Relaxed structures from a DFT study of thiophene adsorbed on bare Mo(110)

They can include metastable forms and reference structures, such as a clean host or a free molecule. Learned potentials proposed many of the starting structures, and made any amorphous part.

A slab (C4H4Mo64S), relaxed in r2SCAN+rVV10 with the first 32 atoms held:
73
Lattice="10.8912 0 0 -3.6304 10.2683 0 0 0 28" pbc="T T F"
Mo 0.908 1.284 5
Mo 3.63 1.284 5
Mo 6.353 1.284 5
Mo 9.076 1.284 5
Mo 0 3.851 5
Mo 2.723 3.851 5
Mo 5.446 3.851 5
Mo 8.168 3.851 5
Mo -0.908 6.418 5
Mo 1.815 6.418 5
Mo 4.538 6.418 5
Mo 7.261 6.418 5
Mo -1.815 8.985 5
Mo 0.908 8.985 5
Mo 3.63 8.985 5
Mo 6.353 8.985 5
Mo 0 0 7.223
Mo 2.723 0 7.223
Mo 5.446 0 7.223
Mo 8.168 0 7.223
Mo -0.908 2.567 7.223
Mo 1.815 2.567 7.223
Mo 4.538 2.567 7.223
Mo 7.261 2.567 7.223
Mo -1.815 5.134 7.223
Mo 0.908 5.134 7.223
Mo 3.63 5.134 7.223
Mo 6.353 5.134 7.223
Mo -2.723 7.701 7.223
Mo 0 7.701 7.223
Mo 2.723 7.701 7.223
Mo 5.446 7.701 7.223
Mo 0.892 1.271 9.436
Mo 9.077 1.284 9.45
Mo 2.733 3.833 9.44
Mo 8.173 3.847 9.447
Mo 5.448 3.871 9.444
Mo -0.907 6.415 9.446
Mo 4.549 6.427 9.438
Mo 0.91 8.982 9.447
Mo 3.625 1.287 9.459
Mo 6.335 1.29 9.458
Mo 0.009 3.846 9.459
Mo 1.825 6.407 9.461
Mo 7.273 6.414 9.464
Mo -1.811 8.984 9.465
Mo 3.625 8.988 9.452
Mo 6.352 8.982 9.466
Mo 8.175 0.006 11.594
Mo 1.781 2.534 11.632
Mo 7.277 2.548 11.575
Mo -0.897 2.561 11.59
Mo -1.801 5.12 11.592
Mo 6.388 5.139 11.585
Mo 0.885 5.163 11.612
Mo -2.714 7.697 11.594
Mo 0.009 7.682 11.59
Mo 2.718 7.734 11.581
Mo 5.446 7.705 11.569
Mo 1.817 10.241 11.597
Mo -0.894 10.252 11.569
Mo 7.251 10.258 11.584
Mo 4.608 2.562 11.721
Mo 3.643 5.149 11.669
C 2.215 4.451 13.497
C 4.576 4.172 13.729
C 3.484 5.114 13.808
C 4.192 2.757 13.855
H 1.314 4.904 13.942
S 2.389 2.675 14.007
H 5.557 4.47 14.1
H 3.539 6.011 14.414
H 4.712 2.127 14.571

A slab (C4H4Mo64S), relaxed in r2SCAN+rVV10 with the first 32 atoms held:
73
Lattice="10.8912 0 0 -3.6304 10.2683 0 0 0 28" pbc="T T F"
Mo 0.908 1.284 5
Mo 3.63 1.284 5
Mo 6.353 1.284 5
Mo 9.076 1.284 5
Mo 0 3.851 5
Mo 2.723 3.851 5
Mo 5.446 3.851 5
Mo 8.168 3.851 5
Mo -0.908 6.418 5
Mo 1.815 6.418 5
Mo 4.538 6.418 5
Mo 7.261 6.418 5
Mo -1.815 8.985 5
Mo 0.908 8.985 5
Mo 3.63 8.985 5
Mo 6.353 8.985 5
Mo 0 0 7.223
Mo 2.723 0 7.223
Mo 5.446 0 7.223
Mo 8.168 0 7.223
Mo -0.908 2.567 7.223
Mo 1.815 2.567 7.223
Mo 4.538 2.567 7.223
Mo 7.261 2.567 7.223
Mo -1.815 5.134 7.223
Mo 0.908 5.134 7.223
Mo 3.63 5.134 7.223
Mo 6.353 5.134 7.223
Mo -2.723 7.701 7.223
Mo 0 7.701 7.223
Mo 2.723 7.701 7.223
Mo 5.446 7.701 7.223
Mo 3.625 1.274 9.44
Mo 0.007 3.848 9.438
Mo 5.453 3.845 9.44
Mo 1.818 6.415 9.438
Mo 7.268 6.426 9.44
Mo 3.635 8.979 9.438
Mo 0.903 1.284 9.46
Mo 6.344 1.283 9.451
Mo 9.066 1.291 9.454
Mo 2.732 3.834 9.461
Mo 8.166 3.859 9.451
Mo -0.903 6.414 9.459
Mo 4.557 6.415 9.461
Mo -1.815 8.985 9.465
Mo 0.913 8.982 9.459
Mo 6.352 8.989 9.461
Mo -0.902 2.568 11.58
Mo 1.786 2.555 11.582
Mo -1.779 5.136 11.561
Mo 0.915 5.119 11.587
Mo 3.574 5.173 11.607
Mo -2.718 7.712 11.581
Mo 0.007 7.696 11.587
Mo 2.739 7.699 11.587
Mo 5.447 7.733 11.582
Mo 1.825 10.233 11.561
Mo -3.623 10.263 11.602
Mo -0.916 10.259 11.581
Mo 4.538 10.263 11.58
Mo 4.521 2.505 11.7
Mo 7.253 2.572 11.668
Mo 6.406 5.17 11.701
C 6.035 2.538 13.757
C 4.599 2.805 13.848
C 6.877 3.727 13.758
S 4.392 4.594 13.849
C 6.148 4.993 13.849
H 6.412 1.624 14.203
H 7.864 3.675 14.204
H 3.995 2.277 14.577
H 6.444 5.737 14.579

A slab (C4H4Mo64S), relaxed in r2SCAN+rVV10 with the first 32 atoms held:
73
Lattice="10.8912 0 0 -3.6304 10.2683 0 0 0 28" pbc="T T F"
Mo 0.908 1.284 5
Mo 3.63 1.284 5
Mo 6.353 1.284 5
Mo 9.076 1.284 5
Mo 0 3.851 5
Mo 2.723 3.851 5
Mo 5.446 3.851 5
Mo 8.168 3.851 5
Mo -0.908 6.418 5
Mo 1.815 6.418 5
Mo 4.538 6.418 5
Mo 7.261 6.418 5
Mo -1.815 8.985 5
Mo 0.908 8.985 5
Mo 3.63 8.985 5
Mo 6.353 8.985 5
Mo 0 0 7.223
Mo 2.723 0 7.223
Mo 5.446 0 7.223
Mo 8.168 0 7.223
Mo -0.908 2.567 7.223
Mo 1.815 2.567 7.223
Mo 4.538 2.567 7.223
Mo 7.261 2.567 7.223
Mo -1.815 5.134 7.223
Mo 0.908 5.134 7.223
Mo 3.63 5.134 7.223
Mo 6.353 5.134 7.223
Mo -2.723 7.701 7.223
Mo 0 7.701 7.223
Mo 2.723 7.701 7.223
Mo 5.446 7.701 7.223
Mo 0.903 1.274 9.439
Mo 3.621 1.282 9.45
Mo 2.73 3.845 9.44
Mo 8.176 3.848 9.438
Mo -0.904 6.415 9.438
Mo 4.545 6.425 9.44
Mo 0.913 8.979 9.438
Mo 6.343 1.291 9.454
Mo 9.072 1.284 9.461
Mo 0.009 3.833 9.461
Mo 5.442 3.86 9.451
Mo 1.834 6.415 9.461
Mo 7.265 6.414 9.459
Mo -1.81 8.982 9.459
Mo 3.629 8.989 9.461
Mo 6.353 8.985 9.465
Mo 7.267 2.569 11.579
Mo 9.955 2.555 11.582
Mo -1.806 5.12 11.587
Mo 6.389 5.136 11.561
Mo 0.852 5.175 11.606
Mo -2.715 7.696 11.586
Mo 0.016 7.7 11.587
Mo 2.726 7.733 11.582
Mo 5.451 7.712 11.582
Mo -0.896 10.233 11.561
Mo 1.816 10.264 11.58
Mo 4.546 10.262 11.601
Mo 7.252 10.259 11.581
Mo 1.799 2.505 11.698
Mo 4.53 2.571 11.666
Mo 3.683 5.17 11.703
C 3.313 2.535 13.758
C 1.878 2.805 13.847
C 4.157 3.721 13.759
S 1.675 4.594 13.848
C 3.432 4.989 13.852
H 3.688 1.619 14.203
H 5.145 3.666 14.204
H 1.272 2.278 14.574
H 3.729 5.731 14.584

A slab (C4H4Mo64S), relaxed in r2SCAN+rVV10 with the first 32 atoms held:
73
Lattice="10.8912 0 0 -3.6304 10.2683 0 0 0 28" pbc="T T F"
Mo 0.908 1.284 5
Mo 3.63 1.284 5
Mo 6.353 1.284 5
Mo 9.076 1.284 5
Mo 0 3.851 5
Mo 2.723 3.851 5
Mo 5.446 3.851 5
Mo 8.168 3.851 5
Mo -0.908 6.418 5
Mo 1.815 6.418 5
Mo 4.538 6.418 5
Mo 7.261 6.418 5
Mo -1.815 8.985 5
Mo 0.908 8.985 5
Mo 3.63 8.985 5
Mo 6.353 8.985 5
Mo 0 0 7.223
Mo 2.723 0 7.223
Mo 5.446 0 7.223
Mo 8.168 0 7.223
Mo -0.908 2.567 7.223
Mo 1.815 2.567 7.223
Mo 4.538 2.567 7.223
Mo 7.261 2.567 7.223
Mo -1.815 5.134 7.223
Mo 0.908 5.134 7.223
Mo 3.63 5.134 7.223
Mo 6.353 5.134 7.223
Mo -2.723 7.701 7.223
Mo 0 7.701 7.223
Mo 2.723 7.701 7.223
Mo 5.446 7.701 7.223
Mo 0.924 1.284 9.439
Mo 9.098 1.29 9.446
Mo 5.438 3.856 9.442
Mo 1.807 6.401 9.433
Mo 4.521 6.401 9.425
Mo -1.818 8.991 9.449
Mo 0.893 8.96 9.419
Mo 3.65 1.272 9.466
Mo 6.348 1.276 9.458
Mo 2.727 3.837 9.462
Mo 8.158 3.85 9.462
Mo 0.004 3.856 9.462
Mo -0.918 6.411 9.451
Mo 7.245 6.43 9.471
Mo 3.633 8.983 9.485
Mo 6.346 8.996 9.47
Mo 1.807 2.549 11.587
Mo -0.87 2.606 11.56
Mo 4.524 2.605 11.602
Mo 7.254 2.613 11.555
Mo 3.649 5.105 11.574
Mo 9.073 5.13 11.595
Mo 0.933 5.163 11.571
Mo 6.332 5.174 11.598
Mo -2.653 7.665 11.584
Mo -0.02 7.703 11.565
Mo 2.753 7.763 11.632
Mo 7.259 10.228 11.63
Mo -0.896 10.26 11.579
Mo 8.233 0.112 11.654
Mo 1.805 10.22 11.712
Mo 5.418 7.63 11.766
C 5.884 9.408 13.154
S 6.738 0.493 13.639
C 2.742 8.982 13.612
H 6.853 9.736 13.637
C 3.877 8.01 13.721
C 5.277 8.351 13.885
H 3.592 7.136 14.304
H 1.938 8.75 14.308
H 5.837 7.798 14.637

A slab (C4H4Mo64S), relaxed in r2SCAN+rVV10 with the first 32 atoms held:
73
Lattice="10.8912 0 0 -3.6304 10.2683 0 0 0 28" pbc="T T F"
Mo 0.908 1.284 5
Mo 3.63 1.284 5
Mo 6.353 1.284 5
Mo 9.076 1.284 5
Mo 0 3.851 5
Mo 2.723 3.851 5
Mo 5.446 3.851 5
Mo 8.168 3.851 5
Mo -0.908 6.418 5
Mo 1.815 6.418 5
Mo 4.538 6.418 5
Mo 7.261 6.418 5
Mo -1.815 8.985 5
Mo 0.908 8.985 5
Mo 3.63 8.985 5
Mo 6.353 8.985 5
Mo 0 0 7.223
Mo 2.723 0 7.223
Mo 5.446 0 7.223
Mo 8.168 0 7.223
Mo -0.908 2.567 7.223
Mo 1.815 2.567 7.223
Mo 4.538 2.567 7.223
Mo 7.261 2.567 7.223
Mo -1.815 5.134 7.223
Mo 0.908 5.134 7.223
Mo 3.63 5.134 7.223
Mo 6.353 5.134 7.223
Mo -2.723 7.701 7.223
Mo 0 7.701 7.223
Mo 2.723 7.701 7.223
Mo 5.446 7.701 7.223
Mo 0.918 1.281 9.432
Mo 3.618 1.273 9.432
Mo 6.333 1.279 9.445
Mo -0.907 6.42 9.444
Mo 1.811 6.421 9.446
Mo 7.285 6.431 9.434
Mo 6.353 8.99 9.442
Mo 9.06 1.292 9.46
Mo 2.722 3.847 9.451
Mo 5.452 3.833 9.459
Mo 8.15 3.849 9.501
Mo -0.012 3.868 9.459
Mo 4.539 6.418 9.456
Mo -1.813 8.988 9.461
Mo 0.905 8.979 9.463
Mo 3.63 8.99 9.452
Mo 2.726 0.017 11.581
Mo 5.443 0 11.565
Mo 10.884 0.008 11.583
Mo -0.808 2.524 11.587
Mo 1.849 2.572 11.58
Mo 4.548 2.617 11.626
Mo 0.916 5.149 11.58
Mo 3.545 5.196 11.573
Mo -2.725 7.716 11.562
Mo -0.005 7.692 11.582
Mo 2.723 7.718 11.604
Mo 5.425 7.719 11.586
Mo 4.543 10.259 11.586
Mo 9.034 5.142 11.746
Mo 6.299 5.228 11.671
Mo 7.244 2.516 11.769
C 5.873 3.544 13.127
S 8.836 2.944 13.581
H 4.9 3.117 13.555
C 6.186 4.741 13.865
C 8.762 4.708 13.887
C 7.479 5.329 13.977
H 5.391 5.249 14.41
H 7.481 6.314 14.44
H -1.346 5.076 14.544

A slab (C4H4Mo64S), relaxed in rev-vdW-DF2 with the first 32 atoms held:
73
Lattice="10.9054 0 0 -3.6351 10.2817 0 0 0 28.0364" pbc="T T F"
Mo 0.909 1.286 5.007
Mo 3.635 1.286 5.007
Mo 6.361 1.286 5.007
Mo 9.088 1.286 5.007
Mo 0 3.856 5.007
Mo 2.727 3.856 5.007
Mo 5.453 3.856 5.007
Mo 8.179 3.856 5.007
Mo -0.909 6.426 5.007
Mo 1.817 6.426 5.007
Mo 4.544 6.426 5.007
Mo 7.27 6.426 5.007
Mo -1.817 8.997 5.007
Mo 0.909 8.997 5.007
Mo 3.635 8.997 5.007
Mo 6.361 8.997 5.007
Mo 0 0 7.232
Mo 2.727 0 7.232
Mo 5.453 0 7.232
Mo 8.179 0 7.232
Mo -0.909 2.57 7.232
Mo 1.817 2.57 7.232
Mo 4.544 2.57 7.232
Mo 7.27 2.57 7.232
Mo -1.817 5.141 7.232
Mo 0.909 5.141 7.232
Mo 3.635 5.141 7.232
Mo 6.361 5.141 7.232
Mo -2.727 7.711 7.232
Mo 0 7.711 7.232
Mo 2.727 7.711 7.232
Mo 5.453 7.711 7.232
Mo 0.893 1.272 9.445
Mo 3.63 1.29 9.47
Mo 6.342 1.292 9.469
Mo 9.088 1.285 9.462
Mo 2.738 3.839 9.45
Mo 0.008 3.85 9.469
Mo 5.453 3.876 9.456
Mo 8.183 3.852 9.457
Mo -0.908 6.423 9.456
Mo 1.83 6.414 9.473
Mo 4.554 6.434 9.451
Mo 7.281 6.422 9.474
Mo -1.814 8.995 9.473
Mo 0.91 8.993 9.457
Mo 3.632 9 9.464
Mo 6.361 8.993 9.476
Mo 8.186 0.004 11.607
Mo 1.782 2.531 11.634
Mo -0.904 2.564 11.603
Mo 7.281 2.554 11.591
Mo -1.801 5.125 11.606
Mo 6.401 5.149 11.594
Mo 0.887 5.172 11.625
Mo -2.717 7.708 11.606
Mo 0.008 7.694 11.603
Mo 2.726 7.746 11.592
Mo 5.452 7.714 11.587
Mo -0.897 10.263 11.583
Mo 1.816 10.257 11.608
Mo 7.259 10.267 11.6
Mo 4.605 2.567 11.733
Mo 3.649 5.147 11.686
C 2.2 4.479 13.518
C 4.557 4.162 13.792
C 3.48 5.121 13.844
C 4.153 2.752 13.877
S 2.337 2.692 14.026
H 1.293 4.948 13.955
H 5.55 4.446 14.161
H 3.546 6.042 14.425
H 4.666 2.085 14.576

A slab (C4H4Mo64S), relaxed in vdW-DF2 with the first 32 atoms held:
73
Lattice="11.1831 0 0 -3.7277 10.5435 0 0 0 28.7504" pbc="T T F"
Mo 0.932 1.318 5.134
Mo 3.727 1.318 5.134
Mo 6.523 1.318 5.134
Mo 9.319 1.318 5.134
Mo 0 3.954 5.134
Mo 2.796 3.954 5.134
Mo 5.592 3.954 5.134
Mo 8.387 3.954 5.134
Mo -0.932 6.59 5.134
Mo 1.864 6.59 5.134
Mo 4.66 6.59 5.134
Mo 7.456 6.59 5.134
Mo -1.864 9.226 5.134
Mo 0.932 9.226 5.134
Mo 3.727 9.226 5.134
Mo 6.523 9.226 5.134
Mo 0 0 7.417
Mo 2.796 0 7.417
Mo 5.592 0 7.417
Mo 8.387 0 7.417
Mo -0.932 2.636 7.417
Mo 1.864 2.636 7.417
Mo 4.66 2.636 7.417
Mo 7.456 2.636 7.417
Mo -1.864 5.272 7.417
Mo 0.932 5.272 7.417
Mo 3.727 5.272 7.417
Mo 6.523 5.272 7.417
Mo -2.796 7.907 7.417
Mo 0 7.907 7.417
Mo 2.796 7.907 7.417
Mo 5.592 7.907 7.417
Mo 0.915 1.298 9.683
Mo 3.725 1.326 9.712
Mo 6.501 1.331 9.712
Mo 9.319 1.32 9.708
Mo 0.008 3.948 9.714
Mo 2.807 3.939 9.713
Mo 5.583 3.978 9.714
Mo 8.392 3.95 9.698
Mo -0.927 6.581 9.701
Mo 1.879 6.575 9.722
Mo 4.664 6.598 9.7
Mo 7.466 6.587 9.716
Mo -1.86 9.223 9.711
Mo 0.932 9.223 9.695
Mo 3.726 9.234 9.705
Mo 6.521 9.22 9.718
Mo 8.395 0.011 11.9
Mo -0.932 2.64 11.891
Mo 1.819 2.56 11.911
Mo 7.446 2.634 11.889
Mo -1.831 5.256 11.901
Mo 0.939 5.33 11.934
Mo 6.57 5.3 11.869
Mo -2.781 7.911 11.901
Mo 0.013 7.896 11.896
Mo 5.595 7.914 11.888
Mo 2.808 7.962 11.877
Mo -0.928 10.516 11.876
Mo 1.846 10.532 11.898
Mo 7.433 10.517 11.893
Mo 4.715 2.624 12.046
Mo 3.736 5.305 12.029
C 2.272 4.751 14.008
C 4.16 2.901 14.273
C 3.6 5.274 14.35
S 2.3 2.917 14.394
C 4.598 4.278 14.415
H 1.411 5.246 14.464
H 5.607 4.506 14.733
H 3.75 6.269 14.744
H 4.613 2.14 14.901

A slab (C4H4Mo64S), relaxed in rev-vdW-DF2 with the first 32 atoms held:
73
Lattice="10.9054 0 0 -3.6351 10.2817 0 0 0 28.0364" pbc="T T F"
Mo 0.909 1.286 5.007
Mo 3.635 1.286 5.007
Mo 6.361 1.286 5.007
Mo 9.088 1.286 5.007
Mo 0 3.856 5.007
Mo 2.727 3.856 5.007
Mo 5.453 3.856 5.007
Mo 8.179 3.856 5.007
Mo -0.909 6.426 5.007
Mo 1.817 6.426 5.007
Mo 4.544 6.426 5.007
Mo 7.27 6.426 5.007
Mo -1.817 8.997 5.007
Mo 0.909 8.997 5.007
Mo 3.635 8.997 5.007
Mo 6.361 8.997 5.007
Mo 0 0 7.232
Mo 2.727 0 7.232
Mo 5.453 0 7.232
Mo 8.179 0 7.232
Mo -0.909 2.57 7.232
Mo 1.817 2.57 7.232
Mo 4.544 2.57 7.232
Mo 7.27 2.57 7.232
Mo -1.817 5.141 7.232
Mo 0.909 5.141 7.232
Mo 3.635 5.141 7.232
Mo 6.361 5.141 7.232
Mo -2.727 7.711 7.232
Mo 0 7.711 7.232
Mo 2.727 7.711 7.232
Mo 5.453 7.711 7.232
Mo 0.918 1.283 9.443
Mo 3.624 1.278 9.443
Mo 7.293 6.437 9.443
Mo 6.341 1.283 9.457
Mo 9.072 1.293 9.47
Mo 5.462 3.837 9.472
Mo -0.011 3.874 9.468
Mo 2.725 3.851 9.461
Mo 8.161 3.853 9.514
Mo -0.909 6.429 9.454
Mo 1.813 6.43 9.457
Mo 4.548 6.426 9.468
Mo -1.815 8.999 9.472
Mo 0.906 8.992 9.474
Mo 3.634 9.001 9.463
Mo 6.363 9 9.452
Mo 2.729 0.017 11.593
Mo 5.448 0 11.578
Mo 10.898 0.005 11.597
Mo -0.81 2.519 11.604
Mo 1.851 2.577 11.594
Mo 4.552 2.626 11.643
Mo 0.91 5.158 11.596
Mo 3.547 5.205 11.58
Mo -2.73 7.725 11.577
Mo -0.002 7.704 11.595
Mo 2.723 7.731 11.618
Mo 5.436 7.724 11.599
Mo 4.549 10.266 11.598
Mo 9.046 5.149 11.741
Mo 6.31 5.225 11.691
Mo 7.267 2.515 11.778
C 5.906 3.528 13.147
S 8.854 2.887 13.622
H 4.932 3.088 13.581
C 6.222 4.726 13.888
C 8.803 4.668 13.892
C 7.525 5.308 13.995
H 5.428 5.233 14.45
H -1.301 5.04 14.54
H 7.54 6.299 14.462

A slab (C4H4Mo64S), relaxed in vdW-DF2 with the first 32 atoms held:
73
Lattice="11.1831 0 0 -3.7277 10.5435 0 0 0 28.7504" pbc="T T F"
Mo 0.932 1.318 5.134
Mo 3.727 1.318 5.134
Mo 6.523 1.318 5.134
Mo 9.319 1.318 5.134
Mo 0 3.954 5.134
Mo 2.796 3.954 5.134
Mo 5.592 3.954 5.134
Mo 8.387 3.954 5.134
Mo -0.932 6.59 5.134
Mo 1.864 6.59 5.134
Mo 4.66 6.59 5.134
Mo 7.456 6.59 5.134
Mo -1.864 9.226 5.134
Mo 0.932 9.226 5.134
Mo 3.727 9.226 5.134
Mo 6.523 9.226 5.134
Mo 0 0 7.417
Mo 2.796 0 7.417
Mo 5.592 0 7.417
Mo 8.387 0 7.417
Mo -0.932 2.636 7.417
Mo 1.864 2.636 7.417
Mo 4.66 2.636 7.417
Mo 7.456 2.636 7.417
Mo -1.864 5.272 7.417
Mo 0.932 5.272 7.417
Mo 3.727 5.272 7.417
Mo 6.523 5.272 7.417
Mo -2.796 7.907 7.417
Mo 0 7.907 7.417
Mo 2.796 7.907 7.417
Mo 5.592 7.907 7.417
Mo 0.938 1.319 9.687
Mo 3.715 1.313 9.687
Mo 6.502 1.316 9.7
Mo 9.305 1.327 9.714
Mo 2.794 3.946 9.703
Mo 5.604 3.933 9.728
Mo -0.013 3.974 9.715
Mo -0.93 6.599 9.689
Mo 1.858 6.596 9.697
Mo 4.666 6.588 9.71
Mo 7.476 6.597 9.693
Mo -1.861 9.23 9.712
Mo 0.93 9.223 9.715
Mo 3.728 9.229 9.705
Mo 6.526 9.228 9.693
Mo 8.371 3.952 9.777
Mo 2.798 0.02 11.887
Mo 11.17 0.005 11.889
Mo -0.835 2.568 11.922
Mo 1.897 2.644 11.886
Mo 4.672 2.691 11.942
Mo 0.929 5.292 11.887
Mo 3.63 5.337 11.868
Mo -2.791 7.919 11.871
Mo 0 7.906 11.888
Mo 2.789 7.925 11.913
Mo 5.585 7.907 11.893
Mo 1.853 10.541 11.87
Mo 4.656 10.517 11.888
Mo 9.285 5.305 12.024
Mo 6.45 5.356 12.007
Mo 7.464 2.55 12.089
C 6.1 3.582 13.506
H 5.141 3.149 13.925
S 9.106 2.865 14.027
C 9.02 4.682 14.247
C 6.443 4.754 14.281
C 7.748 5.295 14.463
H -1.342 5.066 14.845
H 5.654 5.256 14.838
H 7.775 6.261 14.961
